Relaxed structures from a DFT study of interstitial F in amorphous In-Ga-Zn oxide (In:Ga:Zn = 1:3:2)

They can include metastable forms and reference structures, such as a clean host or a free molecule. Learned potentials proposed many of the starting structures, and made any amorphous part.

A periodic cell (FGa36In12O96Zn24, charge -1), relaxed in r2SCAN:
169
Lattice="12.8947 0 0 0 12.8947 0 0 0 12.8947" pbc="T T T"
O 11.631 0.144 0.145
O 9.29 10.8 0.142
Ga 10.637 4.451 0.208
O 11.373 8.368 0.234
O 6.605 10.035 0.161
O 9.668 2.873 0.279
O 6.183 6.843 0.421
O 3.258 7.428 0.61
O 6.354 12.715 0.593
Zn 3.456 3.142 0.746
F 8.863 8.147 0.725
O 7.059 2.924 0.8
Ga 0.708 4.918 0.843
O 12.22 3.701 0.91
In 5.127 8.551 0.979
O 0.923 9.719 1.243
O 4.136 10.425 1.206
Zn 2.297 11.188 1.23
Ga 7.729 11.529 1.26
In 6.716 5.003 1.397
Ga 6.197 1.401 1.481
O 10.332 5.668 1.546
Ga 9.857 9.508 1.53
O 8.972 0.119 1.575
O 0.312 6.564 1.591
Ga 11.466 7.112 1.626
O 2.218 4.337 1.673
Zn 1.805 7.917 1.731
Ga 10.728 12.503 1.697
O 0.847 1.518 1.903
O 4.517 1.994 2.012
Zn 8.856 2.024 2.076
O 11.169 10.778 2.104
O 8.31 10.111 2.442
In 12.155 2.527 2.825
O 5.112 4.638 2.773
O 10.879 8.319 2.88
Zn 4.604 11.502 2.874
O 2.817 12.244 2.86
O 7.918 5.377 3.047
O 4.948 7.832 3.007
O 7.153 1.62 3.078
O 11.239 0.568 3.202
Zn 2.246 1.158 3.166
Ga 9.693 4.995 3.181
In 12.629 9.772 3.217
O 6.435 11.747 3.226
O 10.037 3.148 3.308
Ga 1.91 4.329 3.467
Ga 4.687 2.987 3.587
Ga 4.505 6.16 3.612
O 1.411 8.536 3.568
O 0.104 4.277 3.73
O 2.698 5.918 3.956
O 2.85 2.868 4.052
Ga 7.595 10.478 4.078
O 0.617 11.469 4.142
O 10.778 5.893 4.356
Ga 7.213 0.417 4.463
Ga 12.409 12.893 4.507
O 0.297 1.624 4.604
Zn 4.539 8.87 4.556
O 3.99 10.689 4.683
O 8.541 12.002 4.654
Zn 7.212 5.692 4.828
Ga 1.811 7.328 4.858
Ga 2.354 11.547 4.875
In 10.406 7.86 5.008
O 5.433 2.451 5.127
O 8.922 9.453 5.212
O 11.604 9.635 5.177
Ga 12.232 5 5.29
O 5.347 5.963 5.26
Zn 9.441 2.835 5.364
O 6.37 9.517 5.429
O 2.668 0.358 5.568
O 0.415 6.565 5.722
In 10.026 11.136 5.74
O 8.249 4.352 5.77
O 8.321 6.996 5.753
O 3.355 7.868 5.761
O 6.03 12.651 5.849
O 8.059 1.526 5.855
O 11.734 12.239 6.126
O 10.85 3.949 6.197
Zn 5.198 10.951 6.248
In 1.404 2.115 6.257
Zn 6.828 3.162 6.275
In 4.404 1.133 6.435
Ga 7.698 8.569 6.355
Zn 12.81 10.339 6.489
O 1.78 10.552 6.487
O 0.445 4.043 6.611
Ga 4.327 6.584 6.697
Zn 9.454 5.561 6.813
O 10.805 7.088 6.945
O 3.155 2.64 7.123
Zn 1.141 5.693 7.412
In 7.368 0.201 7.502
O 3.095 5.504 7.508
Ga 11.785 3.156 7.638
O 9.273 11.831 7.604
O 12.886 1.609 7.738
Zn 11.211 0.206 7.82
O 4.285 10.858 7.927
O 6.3 3.821 7.991
O 5.537 7.045 8.002
Ga 2.639 10.049 8.028
O 10.332 1.914 8.051
O 8.336 8.903 8.073
O 5.417 1.024 8.199
O 12.356 9.509 8.233
Ga 11.88 7.677 8.298
Ga 3.198 3.92 8.391
Zn 6.752 5.554 8.603
O 2.976 8.363 8.629
O 8.701 5.912 8.716
O 6.838 11.357 8.711
Ga 8.509 10.642 8.814
O 0.408 6.668 8.865
O 7.726 1.433 9.091
O 11.654 4.294 9.062
Ga 6.122 2.41 9.205
Ga 8.95 7.666 9.336
O 11.994 12.299 9.412
O 1.732 3.626 9.464
Ga 4.559 7.705 9.504
Ga 5.289 10.738 9.498
Zn 0.295 1.032 9.594
Ga 9.382 1.864 9.599
O 1.764 10.718 9.6
Ga 12.795 10.656 9.631
O 4.333 3.331 9.758
O 10.727 7.559 9.758
O 2.143 0.611 9.871
Zn 10.062 4.989 9.876
Zn 1.734 7.598 9.959
O 5.468 9.083 10.228
O 9.226 10.363 10.409
O 6.089 5.841 10.471
Zn 2.781 2.291 10.552
O 9.237 3.4 10.597
In 0.156 4.267 10.6
O 3.414 6.653 10.558
Ga 2.597 11.996 10.758
O 9.801 0.691 10.941
O 4.415 11.657 10.882
O 6.478 2.961 11.025
O 8.138 7.825 10.96
Ga 5.222 4.326 11.06
O 12.661 2.162 11.223
Zn 11.662 7.274 11.423
O 0.576 8.072 11.41
O 12.178 10.516 11.368
In 10.467 11.72 11.461
O 11.273 5.321 11.594
Ga 7.189 6.558 11.801
Zn 8.146 9.508 11.947
Ga 8.037 3.289 12.049
Zn 10.914 1.76 12.1
O 1.395 5.239 12.057
Ga 3.103 6.074 12.27
O 2.616 2.031 12.393
O 1.802 12.027 12.432
O 4.316 4.647 12.599
O 8.065 5.103 12.56
Ga 0.016 9.367 12.583
Zn 5.198 11.353 12.622
In 0.848 1.007 12.808

A periodic cell (FGa36In12O96Zn24, charge -1), relaxed in HSE06:
169
Lattice="12.8947 0 0 0 12.8947 0 0 0 12.8947" pbc="T T T"
O 11.633 0.13 0.151
Ga 10.649 4.451 0.212
O 11.37 8.364 0.22
O 6.585 10 0.167
O 9.278 10.794 0.156
O 9.682 2.88 0.268
O 6.183 6.83 0.436
O 3.257 7.429 0.598
O 6.374 12.705 0.604
Zn 3.457 3.144 0.74
O 7.086 2.921 0.809
Ga 0.709 4.926 0.838
F 8.874 8.143 0.772
O 12.225 3.71 0.918
In 5.121 8.537 0.986
O 0.905 9.722 1.232
O 4.135 10.418 1.214
Zn 2.297 11.183 1.234
Ga 7.749 11.542 1.268
In 6.743 5.004 1.408
Ga 6.217 1.398 1.482
O 10.342 5.668 1.544
O 8.99 0.122 1.579
O 0.298 6.566 1.577
Ga 11.457 7.124 1.612
Ga 9.845 9.518 1.558
O 2.207 4.333 1.667
Zn 1.787 7.921 1.707
Ga 10.743 12.506 1.706
O 0.835 1.517 1.89
O 4.548 2.007 1.992
Zn 8.862 2.031 2.075
O 11.164 10.78 2.12
O 8.299 10.131 2.453
In 12.165 2.528 2.818
O 5.134 4.641 2.771
O 10.886 8.322 2.878
Zn 4.593 11.487 2.884
O 2.806 12.244 2.878
O 7.937 5.378 3.045
O 4.942 7.828 3.007
O 7.164 1.608 3.08
O 11.257 0.579 3.201
Zn 2.203 1.151 3.191
Ga 9.71 4.999 3.179
In 12.628 9.772 3.219
O 10.051 3.155 3.306
O 6.422 11.755 3.254
Ga 1.914 4.319 3.458
Ga 4.697 2.985 3.571
Ga 4.508 6.155 3.606
O 1.39 8.522 3.556
O 0.111 4.253 3.74
O 2.703 5.908 3.937
O 2.867 2.867 4.025
Ga 7.585 10.492 4.089
O 0.615 11.46 4.153
O 10.782 5.898 4.361
Ga 7.212 0.418 4.472
Ga 12.414 12.888 4.503
O 0.35 1.596 4.586
Zn 4.548 8.858 4.572
O 3.982 10.675 4.69
O 8.539 12.003 4.665
Zn 7.223 5.708 4.822
Ga 1.811 7.313 4.833
Ga 2.358 11.552 4.882
In 10.413 7.868 5.003
O 5.43 2.463 5.121
O 8.93 9.459 5.209
O 11.597 9.643 5.17
Ga 12.234 4.992 5.287
O 5.349 5.964 5.252
Zn 9.434 2.85 5.367
O 6.381 9.523 5.438
O 2.679 0.352 5.594
O 0.425 6.543 5.699
O 8.324 7.011 5.749
O 3.351 7.838 5.745
In 10.017 11.138 5.744
O 8.244 4.362 5.768
O 8.056 1.526 5.864
O 6.027 12.663 5.858
O 11.712 12.25 6.108
O 10.85 3.957 6.207
Zn 5.195 10.963 6.246
In 1.395 2.103 6.269
Zn 6.83 3.164 6.278
In 4.407 1.155 6.427
Ga 7.716 8.583 6.357
Zn 12.805 10.348 6.482
O 1.774 10.564 6.491
O 0.438 4.03 6.611
Ga 4.319 6.56 6.689
Zn 9.453 5.579 6.807
O 10.805 7.114 6.933
O 3.141 2.639 7.118
Zn 1.136 5.696 7.399
In 7.36 0.203 7.503
O 3.089 5.486 7.503
Ga 11.784 3.162 7.646
O 9.261 11.819 7.599
O 12.881 1.615 7.734
Zn 11.215 0.212 7.813
O 4.277 10.871 7.927
O 6.343 3.814 8.009
O 5.51 7.021 8.005
Ga 2.631 10.074 8.032
O 10.336 1.917 8.067
O 8.329 8.903 8.083
O 5.425 1.049 8.179
O 12.348 9.532 8.229
Ga 11.869 7.705 8.29
Ga 3.185 3.908 8.394
Zn 6.753 5.557 8.619
O 2.965 8.386 8.616
O 8.712 5.917 8.724
O 6.829 11.362 8.7
O 0.402 6.702 8.826
Ga 8.495 10.645 8.815
O 7.724 1.4 9.108
O 11.673 4.283 9.081
Ga 6.138 2.407 9.209
Ga 8.947 7.666 9.349
O 12.014 12.306 9.388
O 1.737 3.619 9.484
Ga 4.537 7.727 9.48
Ga 5.283 10.749 9.491
Zn 0.31 1.022 9.587
Ga 9.376 1.843 9.605
O 1.758 10.725 9.607
Ga 12.789 10.667 9.63
O 4.34 3.331 9.746
O 10.725 7.593 9.752
O 2.154 0.604 9.879
Zn 10.065 4.963 9.878
Zn 1.722 7.605 9.942
O 5.468 9.088 10.191
O 9.189 10.387 10.421
O 6.096 5.824 10.484
Zn 2.801 2.279 10.555
O 9.223 3.382 10.592
In 0.159 4.229 10.621
O 3.408 6.683 10.552
Ga 2.6 11.992 10.766
O 9.822 0.672 10.935
O 4.414 11.647 10.889
O 6.474 2.95 11.036
O 8.139 7.812 10.974
Ga 5.222 4.315 11.056
O 12.671 2.147 11.236
Zn 11.669 7.267 11.408
O 0.568 8.095 11.395
O 12.161 10.53 11.362
In 10.445 11.707 11.482
O 11.277 5.311 11.594
Ga 7.179 6.551 11.81
Ga 8.038 3.291 12.05
Zn 8.129 9.504 11.953
Zn 10.917 1.739 12.107
O 1.382 5.247 12.05
Ga 3.097 6.081 12.251
O 2.612 2.029 12.394
O 1.808 12.036 12.438
O 4.289 4.647 12.568
O 8.057 5.098 12.564
Ga 12.891 9.373 12.573
Zn 5.207 11.34 12.632
In 0.858 1.005 12.808
